Relaxed structures from a DFT study of the (22-47)[1-100] symmetric tilt grain boundary in hcp Ru

They can include metastable forms and reference structures, such as a clean host or a free molecule. Learned potentials proposed many of the starting structures, and made any amorphous part.

One form of the boundary (Ru106), relaxed in r2SCAN:
106
Lattice="4.6836 0 0 -2.3418 12.7375 0 0 0 24.6268" pbc="T T T"
Ru -0.385 2.228 0.017
Ru 2.735 5.653 0.233
Ru -0.389 9.091 0.422
Ru -1.97 12.54 0.661
Ru 1.942 3.222 0.903
Ru 0.393 6.657 1.122
Ru 1.946 10.098 1.343
Ru 2.735 0.794 1.611
Ru -0.386 4.243 1.792
Ru 2.763 7.639 1.988
Ru -0.425 11.104 2.144
Ru 0.391 1.843 2.549
Ru 1.961 5.226 2.789
Ru 0.368 8.623 2.948
Ru 1.983 12.139 3.177
Ru 2.804 2.808 3.31
Ru -0.426 6.279 3.711
Ru 2.745 9.675 3.822
Ru 1.949 0.374 4.15
Ru 0.303 3.864 4.305
Ru 1.934 7.236 4.39
Ru 0.407 10.647 4.442
Ru 4.428 1.353 5.581
Ru 2.013 2.465 5.581
Ru 2.813 4.902 5.581
Ru -0.395 8.181 5.581
Ru -1.934 11.558 5.581
Ru 0.407 10.647 6.719
Ru 1.934 7.236 6.771
Ru 0.303 3.864 6.857
Ru 1.949 0.374 7.012
Ru 2.745 9.675 7.34
Ru -0.426 6.279 7.451
Ru 2.804 2.808 7.852
Ru 1.983 12.139 7.984
Ru 0.368 8.623 8.213
Ru 1.961 5.226 8.372
Ru 0.391 1.843 8.613
Ru -0.425 11.104 9.017
Ru 2.763 7.639 9.174
Ru -0.386 4.243 9.369
Ru 2.735 0.794 9.55
Ru 1.946 10.098 9.819
Ru 0.393 6.657 10.04
Ru 1.942 3.222 10.259
Ru -1.97 12.54 10.5
Ru -0.389 9.091 10.739
Ru 2.735 5.653 10.928
Ru -0.385 2.228 11.144
Ru 0.398 11.513 11.43
Ru 1.944 8.076 11.628
Ru 0.398 4.661 11.847
Ru 1.944 1.224 12.045
Ru 2.726 10.51 12.331
Ru -0.394 7.084 12.546
Ru 2.731 3.646 12.735
Ru 4.312 0.197 12.974
Ru 0.4 9.515 13.216
Ru 1.949 6.08 13.435
Ru 0.396 2.64 13.656
Ru -0.393 11.943 13.925
Ru 2.728 8.495 14.106
Ru -0.421 5.098 14.301
Ru 2.766 1.633 14.457
Ru 1.951 10.895 14.862
Ru 0.381 7.511 15.103
Ru 1.974 4.115 15.262
Ru 0.359 0.599 15.491
Ru -0.462 9.929 15.623
Ru 2.767 6.458 16.024
Ru -0.403 3.063 16.135
Ru 0.393 12.364 16.463
Ru 2.039 8.873 16.618
Ru 0.408 5.501 16.704
Ru 1.935 2.09 16.756
Ru 4.275 1.18 17.894
Ru 2.737 4.557 17.894
Ru -0.471 7.835 17.894
Ru 0.329 10.273 17.894
Ru -2.087 11.384 17.894
Ru 1.935 2.09 19.033
Ru 0.408 5.501 19.085
Ru 2.039 8.873 19.17
Ru 0.393 12.364 19.325
Ru -0.403 3.063 19.653
Ru 2.767 6.458 19.764
Ru -0.462 9.929 20.165
Ru 0.359 0.599 20.298
Ru 1.974 4.115 20.527
Ru 0.381 7.511 20.686
Ru 1.951 10.895 20.926
Ru 2.766 1.633 21.331
Ru -0.421 5.098 21.487
Ru 2.728 8.495 21.682
Ru -0.393 11.943 21.863
Ru 0.396 2.64 22.132
Ru 1.949 6.08 22.353
Ru 0.4 9.515 22.572
Ru 4.312 0.197 22.814
Ru 2.731 3.646 23.053
Ru -0.394 7.084 23.242
Ru 2.726 10.51 23.458
Ru 1.944 1.224 23.743
Ru 0.398 4.661 23.941
Ru 1.944 8.076 24.16
Ru 0.398 11.513 24.358

One form of the boundary (Ru108), relaxed in r2SCAN:
108
Lattice="4.6836 0 0 -2.3418 12.7375 0 0 0 25.0501" pbc="T T T"
Ru 2.031 10.532 0.089
Ru 2.82 1.217 0.36
Ru -0.308 4.652 0.588
Ru 2.814 8.1 0.774
Ru -0.317 11.517 0.979
Ru 0.469 2.216 1.253
Ru 2.035 5.666 1.507
Ru 0.457 9.096 1.681
Ru 2.044 12.53 1.918
Ru 2.833 3.234 2.145
Ru -0.332 6.653 2.365
Ru 2.81 10.132 2.612
Ru 2.032 0.791 2.855
Ru 0.469 4.219 3.089
Ru 2.017 7.697 3.217
Ru 0.486 11.099 3.424
Ru -0.287 1.825 3.748
Ru 2.819 5.261 4.079
Ru -0.324 8.66 4.218
Ru 2.017 2.771 4.544
Ru -1.917 12.163 4.456
Ru 0.536 6.207 4.72
Ru 1.955 9.756 5.142
Ru 2.795 0.388 5.39
Ru -0.09 3.605 5.704
Ru 2.595 7.379 5.7
Ru -0.358 10.687 5.776
Ru -0.526 5.844 6.838
Ru 2.634 2.398 6.887
Ru 0.398 8.288 6.948
Ru 1.935 11.604 6.967
Ru 1.841 4.889 7.214
Ru 0.248 1.395 7.484
Ru -0.476 10.634 8.104
Ru 2.603 7.311 8.204
Ru -0.465 3.791 8.321
Ru 2.64 0.373 8.473
Ru 1.859 9.709 8.776
Ru 0.364 6.235 9.08
Ru 1.813 2.794 9.211
Ru -2.053 12.112 9.431
Ru -0.445 8.653 9.695
Ru 2.637 5.244 9.886
Ru 4.202 1.784 10.093
Ru 0.335 11.097 10.444
Ru 1.871 7.669 10.671
Ru 0.309 4.215 10.819
Ru 1.866 0.785 11.002
Ru 2.659 10.101 11.288
Ru -0.48 6.64 11.528
Ru 2.651 3.216 11.707
Ru 1.887 12.527 11.946
Ru 0.31 9.09 12.207
Ru 1.868 5.662 12.415
Ru 0.311 2.205 12.614
Ru -0.478 11.521 12.885
Ru 2.65 8.086 13.113
Ru -0.472 4.637 13.299
Ru 2.659 1.221 13.504
Ru 1.873 10.522 13.778
Ru 0.306 7.071 14.032
Ru 1.884 3.641 14.206
Ru 0.298 0.207 14.443
Ru -0.491 9.503 14.67
Ru 2.674 6.084 14.89
Ru -0.468 2.605 15.137
Ru 0.31 11.947 15.38
Ru 1.873 8.518 15.615
Ru 0.325 5.04 15.742
Ru 1.856 1.638 15.949
Ru 2.629 10.912 16.273
Ru -0.477 7.476 16.604
Ru 2.665 4.078 16.743
Ru 4.259 0.574 16.981
Ru 0.325 9.966 17.069
Ru 1.806 6.531 17.245
Ru 0.386 2.982 17.667
Ru -0.454 12.349 17.915
Ru -0.254 5.358 18.225
Ru 2.431 9.133 18.229
Ru 2.699 2.05 18.301
Ru 2.868 6.893 19.363
Ru -0.292 10.34 19.412
Ru 0.407 1.133 19.492
Ru 1.944 4.45 19.473
Ru 0.501 7.849 19.739
Ru 2.094 11.342 20.009
Ru 2.818 2.104 20.629
Ru -0.261 5.427 20.729
Ru 2.806 8.946 20.846
Ru -0.298 12.365 20.998
Ru 0.483 3.029 21.301
Ru 1.978 6.502 21.605
Ru 0.529 9.944 21.736
Ru 4.395 0.625 21.956
Ru 2.787 4.085 22.22
Ru -0.295 7.493 22.411
Ru -1.86 10.954 22.618
Ru 2.007 1.641 22.969
Ru 0.471 5.068 23.196
Ru 2.033 8.523 23.344
Ru 0.475 11.952 23.527
Ru -0.318 2.636 23.813
Ru 2.822 6.097 24.053
Ru -0.309 9.521 24.232
Ru 0.455 0.211 24.471
Ru 2.032 3.647 24.732
Ru 0.474 7.075 24.94

One form of the boundary (Ru112), relaxed in r2SCAN:
112
Lattice="4.6836 0 0 -2.3418 12.7375 0 0 0 25.9656" pbc="T T T"
Ru 1.86 10.507 0.112
Ru 2.654 1.214 0.345
Ru -0.481 4.651 0.55
Ru 2.643 8.084 0.758
Ru -0.472 11.52 0.992
Ru 0.316 2.22 1.221
Ru 1.868 5.657 1.444
Ru 0.299 9.083 1.703
Ru 1.881 12.524 1.909
Ru 2.643 3.237 2.131
Ru -0.497 6.664 2.337
Ru 2.669 10.075 2.573
Ru 1.87 0.83 2.838
Ru 0.306 4.234 3.054
Ru 1.868 7.648 3.285
Ru 0.32 11.112 3.433
Ru 4.19 1.797 3.65
Ru 2.629 5.265 3.942
Ru -0.484 8.688 4.286
Ru -2.023 12.083 4.44
Ru 1.913 2.862 4.667
Ru 0.32 6.206 4.747
Ru 1.802 9.622 4.923
Ru 2.728 0.451 5.369
Ru -0.463 3.827 5.595
Ru 2.423 7.032 5.913
Ru -0.248 10.807 5.91
Ru 0.358 1.382 5.99
Ru 2.872 9.274 7.042
Ru -0.29 5.833 7.096
Ru 2.751 2.306 7.181
Ru 1.947 11.718 7.159
Ru 0.504 8.323 7.436
Ru 2.1 4.834 7.731
Ru 0.481 1.333 8.317
Ru -0.262 10.743 8.415
Ru 2.814 7.229 8.536
Ru -0.293 3.811 8.685
Ru 2.829 0.405 8.985
Ru 1.984 9.674 9.284
Ru 0.529 6.231 9.424
Ru 2.056 2.811 9.652
Ru -1.893 12.093 9.911
Ru -0.293 8.685 10.102
Ru 2.828 5.22 10.312
Ru 4.352 1.796 10.652
Ru 0.476 11.106 10.879
Ru 2.038 7.657 11.039
Ru 0.48 4.225 11.228
Ru 2.026 0.803 11.504
Ru 2.823 10.077 11.733
Ru -0.307 6.646 11.917
Ru 2.805 3.231 12.161
Ru 2.035 12.523 12.413
Ru 0.474 9.078 12.621
Ru 2.034 5.654 12.832
Ru 0.482 2.231 13.095
Ru -0.312 11.523 13.328
Ru 2.823 8.087 13.533
Ru -0.301 4.653 13.741
Ru 2.814 1.218 13.975
Ru 2.026 10.518 14.204
Ru 0.474 7.081 14.427
Ru 2.043 3.654 14.686
Ru 0.461 0.214 14.892
Ru -0.302 9.5 15.114
Ru 2.839 6.073 15.319
Ru -0.327 2.662 15.555
Ru 0.471 11.908 15.821
Ru 2.035 8.503 16.037
Ru 0.473 5.09 16.268
Ru 2.022 1.626 16.416
Ru -1.848 10.94 16.633
Ru -0.287 7.473 16.925
Ru 2.826 4.05 17.268
Ru 4.365 0.654 17.423
Ru 0.429 9.876 17.649
Ru 2.022 6.531 17.73
Ru 0.539 3.115 17.906
Ru -0.386 12.287 18.351
Ru 2.805 8.91 18.578
Ru 2.59 1.931 18.893
Ru -0.081 5.706 18.896
Ru 1.984 11.356 18.973
Ru -0.53 3.463 20.025
Ru 0.394 1.02 20.142
Ru 2.632 6.905 20.079
Ru -0.409 10.432 20.164
Ru 1.838 4.414 20.419
Ru 0.242 7.904 20.714
Ru 1.86 11.404 21.3
Ru 2.604 1.994 21.398
Ru -0.472 5.509 21.518
Ru 2.634 8.926 21.668
Ru -0.488 12.332 21.968
Ru 0.358 3.064 22.266
Ru 1.812 6.506 22.407
Ru 0.286 9.926 22.635
Ru 4.235 0.644 22.893
Ru 2.635 4.052 23.085
Ru -0.486 7.517 23.295
Ru -2.01 10.942 23.634
Ru 1.866 1.631 23.862
Ru 0.303 5.081 24.022
Ru 1.862 8.513 24.211
Ru 0.316 11.934 24.487
Ru -0.481 2.661 24.716
Ru 2.649 6.091 24.899
Ru -0.463 9.507 25.143
Ru 0.307 0.215 25.396
Ru 1.868 3.659 25.604
Ru 0.308 7.083 25.815

One form of the boundary (Ru218), relaxed in r2SCAN:
218
Lattice="9.3673 0 0 -2.3418 12.7375 0 0 0 25.2829" pbc="T T T"
Ru 3.898 2.709 0.099
Ru 8.585 2.722 0.083
Ru 0.799 6.148 0.289
Ru 5.47 6.158 0.336
Ru -0.801 9.618 0.544
Ru 3.917 9.595 0.545
Ru 3.108 0.282 0.758
Ru 7.796 0.282 0.76
Ru 1.565 3.72 0.986
Ru 6.25 3.75 1.017
Ru 3.125 7.171 1.241
Ru 7.789 7.166 1.259
Ru 1.568 10.594 1.448
Ru 6.244 10.589 1.493
Ru 0.781 1.298 1.641
Ru 5.47 1.316 1.632
Ru -0.744 4.717 1.839
Ru 3.919 4.722 1.844
Ru 0.73 8.169 2.007
Ru 5.468 8.18 2.149
Ru -0.801 11.614 2.412
Ru 3.909 11.651 2.41
Ru 3.129 2.287 2.627
Ru 7.818 2.289 2.63
Ru 1.509 5.7 2.816
Ru 6.224 5.741 2.851
Ru 3.144 9.208 2.991
Ru -1.614 9.155 3.062
Ru 1.632 12.602 3.161
Ru 6.31 12.596 3.161
Ru 5.426 3.345 3.538
Ru 0.754 3.34 3.553
Ru -0.806 6.737 3.753
Ru 3.981 6.768 3.829
Ru 5.534 10.095 4.043
Ru 0.806 10.184 3.97
Ru 1.451 0.939 4.127
Ru 6.139 0.949 4.127
Ru 3.112 4.302 4.209
Ru 7.789 4.295 4.212
Ru 1.575 7.726 4.266
Ru 8.637 1.942 5.392
Ru 3.956 1.957 5.392
Ru 0.774 5.235 5.392
Ru 5.472 5.183 5.392
Ru 6.16 7.679 5.392
Ru -0.762 8.683 5.392
Ru 3.838 8.744 5.392
Ru -1.524 11.175 5.392
Ru 3.126 11.249 5.392
Ru 0.754 12.271 5.392
Ru 5.44 12.25 5.392
Ru 1.575 7.726 6.517
Ru 3.112 4.302 6.574
Ru 7.789 4.295 6.571
Ru 1.451 0.939 6.657
Ru 6.139 0.949 6.656
Ru 5.534 10.095 6.74
Ru 0.806 10.184 6.813
Ru -0.806 6.737 7.03
Ru 3.981 6.768 6.955
Ru 0.754 3.34 7.231
Ru 5.426 3.345 7.245
Ru 1.632 12.602 7.622
Ru 6.31 12.596 7.623
Ru -1.614 9.155 7.721
Ru 3.144 9.208 7.792
Ru 6.224 5.741 7.932
Ru 1.509 5.7 7.967
Ru 3.129 2.287 8.156
Ru 7.818 2.289 8.153
Ru -0.801 11.614 8.371
Ru 3.909 11.651 8.374
Ru 5.468 8.18 8.635
Ru 0.73 8.169 8.776
Ru -0.744 4.717 8.944
Ru 3.919 4.722 8.939
Ru 0.781 1.298 9.142
Ru 5.47 1.316 9.151
Ru 1.568 10.594 9.335
Ru 6.244 10.589 9.29
Ru 3.125 7.171 9.542
Ru 7.789 7.166 9.524
Ru 1.565 3.72 9.797
Ru 6.25 3.75 9.767
Ru 3.108 0.282 10.026
Ru 7.796 0.282 10.023
Ru -0.801 9.618 10.239
Ru 3.917 9.595 10.238
Ru 5.47 6.158 10.448
Ru 0.799 6.148 10.494
Ru 3.898 2.709 10.684
Ru 8.585 2.722 10.7
Ru -1.564 12.045 10.914
Ru 3.129 12.034 10.903
Ru 6.248 8.594 11.135
Ru 1.57 8.579 11.174
Ru 3.114 5.147 11.389
Ru 7.803 5.148 11.388
Ru 1.558 1.714 11.613
Ru 6.248 1.731 11.616
Ru 0.777 11.007 11.808
Ru 5.467 11.024 11.811
Ru -0.777 7.589 12.037
Ru 3.911 7.591 12.036
Ru 0.778 4.144 12.29
Ru 5.456 4.158 12.251
Ru 3.897 0.704 12.522
Ru 8.589 0.693 12.511
Ru -1.559 10.016 12.724
Ru 3.127 10.028 12.741
Ru 6.226 6.589 12.931
Ru 1.556 6.579 12.977
Ru 3.109 3.143 13.187
Ru 7.827 3.12 13.185
Ru -0.771 12.456 13.402
Ru 3.918 12.456 13.399
Ru 5.461 9.017 13.628
Ru 0.775 8.987 13.658
Ru -0.764 5.572 13.901
Ru 3.901 5.566 13.883
Ru 0.781 2.149 14.135
Ru 5.458 2.143 14.089
Ru 1.555 11.421 14.273
Ru 6.244 11.44 14.282
Ru 3.106 8.016 14.485
Ru 7.77 8.021 14.48
Ru 6.296 4.569 14.648
Ru 1.557 4.557 14.79
Ru 3.116 1.086 15.051
Ru 7.827 1.124 15.054
Ru -0.793 10.449 15.272
Ru 3.896 10.451 15.268
Ru 0.801 6.996 15.493
Ru 5.516 7.037 15.458
Ru 3.881 3.529 15.632
Ru 8.639 3.582 15.704
Ru 0.715 0.141 15.802
Ru 5.393 0.136 15.803
Ru 1.6 9.393 16.179
Ru 6.272 9.397 16.194
Ru 7.831 6.001 16.395
Ru 3.044 5.969 16.47
Ru 6.22 2.554 16.612
Ru 1.491 2.643 16.685
Ru 0.887 11.788 16.768
Ru 5.574 11.798 16.768
Ru 5.451 5.011 16.908
Ru -0.764 8.442 16.854
Ru 3.914 8.435 16.851
Ru 1.586 0.487 18.033
Ru 6.272 0.466 18.033
Ru 3.9 1.488 18.033
Ru 8.549 1.563 18.033
Ru 3.188 3.993 18.033
Ru 7.788 4.055 18.033
Ru 0.866 5.059 18.033
Ru 6.252 7.503 18.033
Ru 1.553 7.554 18.033
Ru -1.612 10.796 18.033
Ru 3.07 10.78 18.033
Ru 5.451 5.011 19.158
Ru -0.764 8.442 19.213
Ru 3.914 8.435 19.215
Ru 0.887 11.788 19.298
Ru 5.574 11.798 19.298
Ru 1.491 2.643 19.382
Ru 6.22 2.554 19.455
Ru 3.044 5.969 19.596
Ru 7.831 6.001 19.672
Ru 1.6 9.393 19.887
Ru 6.272 9.397 19.872
Ru 0.715 0.141 20.264
Ru 5.393 0.136 20.263
Ru 3.881 3.529 20.434
Ru 8.639 3.582 20.363
Ru 0.801 6.996 20.574
Ru 5.516 7.037 20.608
Ru -0.793 10.449 20.795
Ru 3.896 10.451 20.798
Ru 3.116 1.086 21.015
Ru 7.827 1.124 21.013
Ru 1.557 4.557 21.276
Ru 6.296 4.569 21.418
Ru 3.106 8.016 21.581
Ru 7.77 8.021 21.586
Ru 1.555 11.421 21.793
Ru 6.244 11.44 21.784
Ru 0.781 2.149 21.931
Ru 5.458 2.143 21.977
Ru -0.764 5.572 22.166
Ru 3.901 5.566 22.184
Ru 0.775 8.987 22.408
Ru 5.461 9.017 22.438
Ru -0.771 12.456 22.665
Ru 3.918 12.456 22.667
Ru 3.109 3.143 22.879
Ru 7.827 3.12 22.881
Ru 1.556 6.579 23.089
Ru 6.226 6.589 23.136
Ru -1.559 10.016 23.342
Ru 3.127 10.028 23.326
Ru 3.897 0.704 23.544
Ru 8.589 0.693 23.556
Ru 0.778 4.144 23.776
Ru 5.456 4.158 23.815
Ru -0.777 7.589 24.029
Ru 3.911 7.591 24.03
Ru 0.777 11.007 24.258
Ru 5.467 11.024 24.255
Ru 6.248 1.731 24.45
Ru 1.558 1.714 24.453
Ru 3.114 5.147 24.678
Ru 7.803 5.148 24.679
Ru 1.57 8.579 24.893
Ru 6.248 8.594 24.931
Ru -1.564 12.045 25.152
Ru 3.129 12.034 25.163

One form of the boundary (Ru216), relaxed in r2SCAN:
216
Lattice="9.3673 0 0 -2.3418 12.7375 0 0 0 25.0905" pbc="T T T"
Ru 1.933 10.516 0.016
Ru 2.74 1.229 0.234
Ru 7.421 1.224 0.232
Ru 4.295 4.65 0.451
Ru -0.392 4.667 0.455
Ru 2.73 8.088 0.67
Ru 7.418 8.071 0.666
Ru -0.396 11.513 0.889
Ru 4.285 11.509 0.888
Ru 0.384 2.229 1.147
Ru 5.092 2.222 1.105
Ru 1.943 5.669 1.374
Ru 6.644 5.657 1.369
Ru 0.377 9.076 1.587
Ru 5.08 9.09 1.576
Ru 1.966 12.526 1.786
Ru 6.643 12.529 1.805
Ru 7.439 3.217 2.026
Ru 2.713 3.259 2.019
Ru -0.398 6.657 2.268
Ru 4.286 6.654 2.25
Ru 2.729 10.06 2.492
Ru 7.419 10.122 2.489
Ru 1.935 0.805 2.747
Ru 6.644 0.793 2.73
Ru 5.072 4.242 2.918
Ru 0.396 4.235 2.965
Ru 1.912 7.637 3.147
Ru 6.65 7.687 3.125
Ru 0.426 11.091 3.327
Ru 5.098 11.098 3.314
Ru 4.234 1.811 3.484
Ru 8.995 1.831 3.675
Ru 2.715 5.247 3.905
Ru 7.431 5.273 3.945
Ru -0.373 8.642 4.139
Ru 4.308 8.642 4.104
Ru -1.977 12.09 4.328
Ru 2.682 12.065 4.288
Ru 6.651 2.845 4.44
Ru 1.905 2.804 4.522
Ru 5.16 6.243 4.656
Ru 0.398 6.264 4.866
Ru 1.932 9.706 5.018
Ru 6.605 9.669 5.008
Ru 2.691 0.38 5.279
Ru 7.497 0.406 5.331
Ru 4.383 3.807 5.425
Ru -0.323 3.831 5.497
Ru 2.624 7.297 5.58
Ru 7.426 7.259 5.619
Ru 5.095 1.355 5.721
Ru -0.409 10.656 5.676
Ru 4.293 10.66 5.664
Ru 0.308 1.344 6.833
Ru 2.741 2.427 6.833
Ru 7.371 2.446 6.833
Ru 6.654 4.919 6.833
Ru 1.779 4.973 6.833
Ru 4.215 5.857 6.833
Ru 0.389 8.165 6.833
Ru 5.099 8.282 6.833
Ru 1.948 11.605 6.833
Ru 6.643 11.552 6.833
Ru 5.095 1.355 7.946
Ru 7.426 7.259 8.047
Ru -0.409 10.656 7.991
Ru 4.293 10.66 8.003
Ru 2.624 7.297 8.086
Ru -0.323 3.831 8.17
Ru 4.383 3.807 8.242
Ru 7.497 0.406 8.336
Ru 2.691 0.38 8.387
Ru 1.932 9.706 8.648
Ru 6.605 9.669 8.659
Ru 0.398 6.264 8.8
Ru 5.16 6.243 9.01
Ru 1.905 2.804 9.145
Ru 6.651 2.845 9.227
Ru -1.977 12.09 9.338
Ru 2.682 12.065 9.378
Ru -0.373 8.642 9.527
Ru 4.308 8.642 9.563
Ru 7.431 5.273 9.721
Ru 2.715 5.247 9.762
Ru 8.995 1.831 9.992
Ru 4.234 1.811 10.182
Ru 0.426 11.091 10.339
Ru 5.098 11.098 10.353
Ru 1.912 7.637 10.519
Ru 6.65 7.687 10.541
Ru 0.396 4.235 10.701
Ru 5.072 4.242 10.748
Ru 1.935 0.805 10.92
Ru 6.644 0.793 10.937
Ru 2.729 10.06 11.174
Ru 7.419 10.122 11.177
Ru -0.398 6.657 11.399
Ru 4.286 6.654 11.416
Ru 7.439 3.217 11.64
Ru 2.713 3.259 11.647
Ru 1.966 12.526 11.881
Ru 6.643 12.529 11.862
Ru 0.377 9.076 12.079
Ru 5.08 9.09 12.091
Ru 1.943 5.669 12.292
Ru 6.644 5.657 12.298
Ru 0.384 2.229 12.52
Ru 5.092 2.222 12.562
Ru -0.396 11.513 12.778
Ru 4.285 11.509 12.779
Ru 2.73 8.088 12.996
Ru 7.418 8.071 13
Ru 4.295 4.65 13.216
Ru -0.392 4.667 13.211
Ru 2.74 1.229 13.433
Ru 7.421 1.224 13.434
Ru 1.933 10.516 13.65
Ru 6.641 10.509 13.692
Ru 0.382 7.081 13.914
Ru 5.082 7.068 13.92
Ru 1.945 3.648 14.121
Ru 6.649 3.662 14.133
Ru 0.382 0.209 14.35
Ru 5.059 0.212 14.331
Ru -0.413 9.521 14.572
Ru 4.312 9.479 14.565
Ru 2.739 6.083 14.796
Ru 7.424 6.08 14.813
Ru -0.394 2.616 15.034
Ru 4.297 2.677 15.038
Ru 0.381 11.944 15.275
Ru 5.09 11.932 15.292
Ru 1.954 8.496 15.464
Ru 6.629 8.503 15.511
Ru 0.375 5.05 15.671
Ru 5.113 5.1 15.692
Ru 1.928 1.639 15.859
Ru 6.6 1.647 15.873
Ru 2.791 10.927 16.03
Ru -1.97 10.907 16.22
Ru -0.405 7.465 16.491
Ru 4.31 7.49 16.45
Ru 2.717 4.096 16.649
Ru 7.398 4.095 16.685
Ru 4.344 0.673 16.834
Ru 9.003 0.647 16.874
Ru 0.374 9.892 16.985
Ru 5.121 9.933 17.067
Ru 1.866 6.494 17.202
Ru 6.628 6.473 17.412
Ru 5.093 3.031 17.563
Ru 0.421 3.068 17.553
Ru 4.335 12.358 17.825
Ru -0.471 12.331 17.876
Ru 2.642 8.931 17.97
Ru 7.349 8.906 18.042
Ru 4.401 5.441 18.125
Ru 2.733 2.077 18.209
Ru 7.434 2.081 18.221
Ru -0.4 5.478 18.164
Ru 1.93 11.383 18.266
Ru 5.078 1.133 19.379
Ru 0.383 1.185 19.379
Ru 1.927 4.455 19.379
Ru 6.637 4.572 19.379
Ru 2.811 6.88 19.379
Ru 0.372 7.818 19.379
Ru 5.247 7.764 19.379
Ru -0.345 10.291 19.379
Ru 4.284 10.311 19.379
Ru 6.718 11.393 19.379
Ru 2.733 2.077 20.548
Ru 7.434 2.081 20.536
Ru 1.93 11.383 20.491
Ru 4.401 5.441 20.632
Ru -0.4 5.478 20.593
Ru 7.349 8.906 20.715
Ru 2.642 8.931 20.787
Ru -0.471 12.331 20.881
Ru 4.335 12.358 20.932
Ru 5.093 3.031 21.194
Ru 0.421 3.068 21.204
Ru 6.628 6.473 21.345
Ru 1.866 6.494 21.556
Ru 5.121 9.933 21.69
Ru 0.374 9.892 21.772
Ru 9.003 0.647 21.884
Ru 4.344 0.673 21.924
Ru 2.717 4.096 22.108
Ru 7.398 4.095 22.073
Ru -0.405 7.465 22.267
Ru 4.31 7.49 22.307
Ru -1.97 10.907 22.537
Ru 2.791 10.927 22.728
Ru 1.928 1.639 22.898
Ru 6.6 1.647 22.884
Ru 0.375 5.05 23.086
Ru 5.113 5.1 23.065
Ru 6.629 8.503 23.246
Ru 1.954 8.496 23.293
Ru 0.381 11.944 23.482
Ru 5.09 11.932 23.465
Ru -0.394 2.616 23.723
Ru 4.297 2.677 23.72
Ru 7.424 6.08 23.944
Ru 2.739 6.083 23.962
Ru -0.413 9.521 24.185
Ru 4.312 9.479 24.192
Ru 0.382 0.209 24.407
Ru 5.059 0.212 24.426
Ru 1.945 3.648 24.636
Ru 6.649 3.662 24.624
Ru 0.382 7.081 24.843
Ru 5.082 7.068 24.838
Ru 6.641 10.509 25.065

The cleaved cell (Ru106, net moment 2.6 μB), relaxed in r2SCAN:
106
Lattice="4.6836 0 0 -2.3418 12.7375 0 0 0 37.6268" pbc="T T F"
Ru 0.398 10.682 6.952
Ru 1.95 7.246 7.143
Ru 0.4 3.797 7.361
Ru 1.969 0.341 7.576
Ru 2.732 9.687 7.747
Ru -0.364 6.258 7.984
Ru 2.71 2.817 8.197
Ru 1.993 12.124 8.337
Ru 0.386 8.691 8.561
Ru 1.976 5.258 8.763
Ru 0.366 1.823 8.994
Ru -0.403 11.098 9.293
Ru 2.75 7.67 9.485
Ru -0.394 4.232 9.706
Ru 2.751 0.794 9.925
Ru 1.956 10.109 10.164
Ru 0.398 6.666 10.397
Ru 1.953 3.224 10.611
Ru -1.959 12.525 10.845
Ru -0.384 9.097 11.088
Ru 2.735 5.666 11.3
Ru -0.38 2.223 11.523
Ru 0.396 11.521 11.773
Ru 1.954 8.086 11.977
Ru 0.401 4.658 12.193
Ru 1.944 1.219 12.399
Ru 2.738 10.505 12.671
Ru -0.392 7.092 12.891
Ru 2.735 3.658 13.091
Ru 4.311 0.199 13.334
Ru 0.404 9.524 13.57
Ru 1.949 6.09 13.793
Ru 0.403 2.643 14.014
Ru -0.386 11.948 14.273
Ru 2.73 8.502 14.46
Ru -0.412 5.101 14.65
Ru 2.771 1.641 14.812
Ru 1.957 10.897 15.211
Ru 0.387 7.514 15.446
Ru 1.974 4.113 15.605
Ru 0.366 0.595 15.838
Ru -0.456 9.93 15.975
Ru 2.765 6.461 16.366
Ru -0.395 3.067 16.493
Ru 0.402 12.361 16.813
Ru 2.042 8.875 16.971
Ru 1.942 2.092 17.106
Ru 0.411 5.507 17.052
Ru 4.28 1.179 18.242
Ru 2.742 4.561 18.241
Ru -0.472 7.84 18.244
Ru 0.335 10.275 18.247
Ru -2.079 11.387 18.245
Ru 1.936 2.093 19.382
Ru 0.411 5.508 19.434
Ru 2.047 8.874 19.519
Ru 0.395 12.364 19.68
Ru -0.401 3.064 19.999
Ru 2.768 6.461 20.112
Ru -0.46 9.941 20.518
Ru 0.361 0.596 20.649
Ru 1.976 4.119 20.875
Ru 0.381 7.518 21.033
Ru 1.956 10.893 21.283
Ru 2.768 1.63 21.675
Ru -0.418 5.095 21.838
Ru 2.731 8.495 22.035
Ru -0.391 11.942 22.227
Ru 0.394 2.632 22.481
Ru 1.954 6.085 22.702
Ru 0.402 9.517 22.929
Ru 4.309 0.194 23.164
Ru 2.729 3.663 23.392
Ru -0.391 7.103 23.581
Ru 2.732 10.512 23.805
Ru 1.943 1.23 24.073
Ru 0.398 4.671 24.279
Ru 1.953 8.084 24.515
Ru 0.395 11.514 24.738
Ru -0.391 2.212 24.981
Ru 2.74 5.658 25.199
Ru -0.391 9.093 25.416
Ru -1.953 12.514 25.647
Ru 1.953 3.219 25.865
Ru 0.386 6.667 26.088
Ru 1.958 10.088 26.322
Ru 2.73 0.784 26.549
Ru -0.38 4.237 26.77
Ru 2.738 7.665 27.002
Ru -0.393 11.104 27.218
Ru 0.392 1.813 27.462
Ru 1.943 5.241 27.686
Ru 0.4 8.671 27.915
Ru 1.945 12.102 28.144
Ru 2.751 2.799 28.339
Ru -0.363 6.265 28.619
Ru 2.715 9.689 28.849
Ru 1.964 0.386 29.065
Ru 0.358 3.827 29.27
Ru 1.981 7.251 29.423
Ru 0.37 10.693 29.641
Ru 4.301 1.384 29.881
Ru 2.72 4.784 30.038
Ru -0.389 8.235 30.26
Ru -1.949 11.677 30.484
Ru 1.952 2.382 30.675
